Relaxed crystal structures

Cu2ZnSnO4 (C2/m), relaxed in HSE06:
{"group": "C2/m", "cell": {"a": 11.693, "b": 3.167, "c": 5.499, "beta": 99.73}, "sites": [["Zn", "2a", 0, 0, 0], ["Sn", "2d", 0, 0.5, 0.5], ["Cu", "4i", 0.2549, 0, 0.7356], ["O", "4i", 0.0941, 0, 0.6849], ["O", "4i", 0.4144, 0, 0.7926]]}

K3CuSn4 (Pmmn), relaxed in HSE06:
{"group": "Pmmn", "origin": 2, "cell": {"a": 7.085, "b": 12.738, "c": 6.419}, "sites": [["K", "2b", 0.25, 0.75, 0.9441], ["K", "4e", 0.25, 0.5075, 0.338], ["Cu", "2a", 0.25, 0.25, 0.1899], ["Sn", "4f", 0.0338, 0.25, 0.5357], ["Sn", "4e", 0.25, 0.1307, 0.8437]]}

K3CuSn2Si2 (Pmmn), relaxed in HSE06:
{"group": "Pmmn", "origin": 2, "cell": {"a": 6.908, "b": 12.017, "c": 6.125}, "sites": [["K", "2b", 0.25, 0.75, 0.9064], ["K", "4e", 0.25, 0.525, 0.3538], ["Cu", "2a", 0.25, 0.25, 0.2223], ["Si", "4f", 0.0671, 0.25, 0.5554], ["Sn", "4e", 0.25, 0.1258, 0.8537]]}

K3CuSn2Si2 (Pmmn), relaxed in HSE06:
{"group": "Pmmn", "origin": 2, "cell": {"a": 6.874, "b": 12.647, "c": 6.077}, "sites": [["K", "2b", 0.25, 0.75, 0.957], ["K", "4e", 0.25, 0.5023, 0.3207], ["Cu", "2a", 0.25, 0.25, 0.1619], ["Sn", "4f", 0.0306, 0.25, 0.532], ["Si", "4e", 0.25, 0.1492, 0.829]]}

Na3CuSn2Ge2 (Pmmn), relaxed in HSE06:
{"group": "Pmmn", "origin": 2, "cell": {"a": 6.364, "b": 10.614, "c": 6.083}, "sites": [["Na", "2b", 0.25, 0.75, 0.8993], ["Na", "4e", 0.25, 0.5178, 0.3511], ["Cu", "2a", 0.25, 0.25, 0.2073], ["Ge", "4f", 0.0338, 0.25, 0.5447], ["Sn", "4e", 0.25, 0.1074, 0.8462]]}
